Relaxed crystal structures

Al15WO24 (R32), relaxed in r2SCAN:
{"group": "R32", "cell": {"a": 9.626, "c": 26.007}, "sites": [["W", "6c", 0, 0, 0.045], ["Al", "6c", 0, 0, 0.4491], ["Al", "6c", 0, 0, 0.198], ["Al", "6c", 0, 0, 0.3001], ["Al", "18f", 0.5018, 0.002, 0.0513], ["Al", "18f", 0.4985, -0.0021, 0.4491], ["Al", "18f", 0.4993, -0.0017, 0.1988], ["Al", "18f", 0.4935, -0.0133, 0.3007], ["O", "9d", 0.1854, 0, 0], ["O", "9e", 0.1521, 0, 0.5], ["O", "9d", 0.6523, 0, 0], ["O", "18f", 0.5059, 0.1543, 0.0003], ["O", "9e", 0.6539, 0, 0.5], ["O", "18f", 0.501, 0.1535, 0.4989], ["O", "18f", 0.8482, 0.0001, 0.2493], ["O", "18f", 0.3441, -0.0039, 0.2488], ["O", "18f", 0.4982, 0.843, 0.2501], ["O", "18f", 0.6515, 0.1393, 0.2501]]}

TlAlO2 (Pna21), relaxed in r2SCAN:
{"group": "Pna2_1", "cell": {"a": 5.697, "b": 7.828, "c": 5.42}, "sites": [["Tl", "4a", 0.4476, 0.1246, 0.5], ["Al", "4a", 0.0144, 0.1256, -0.0081], ["O", "4a", 0.0045, 0.057, 0.3015], ["O", "4a", 0.2738, 0.2393, 0.9294]]}

CuAlO2 (R-3m), relaxed in HSEsol:
{"group": "R-3m", "cell": {"a": 2.834, "c": 16.792}, "sites": [["Cu", "3a", 0, 0, 0], ["Al", "3b", 0, 0, 0.5], ["O", "6c", 0, 0, 0.1096]]}

CuAlO2 (P41212), relaxed in r2SCAN:
{"group": "P4_12_12", "cell": {"a": 5.43, "c": 6.381}, "sites": [["Cu", "4a", 0.7404, 0.7404, 0], ["Al", "4a", 0.1779, 0.1779, 0], ["O", "8b", 0.3579, 0.2742, 0.7857]]}
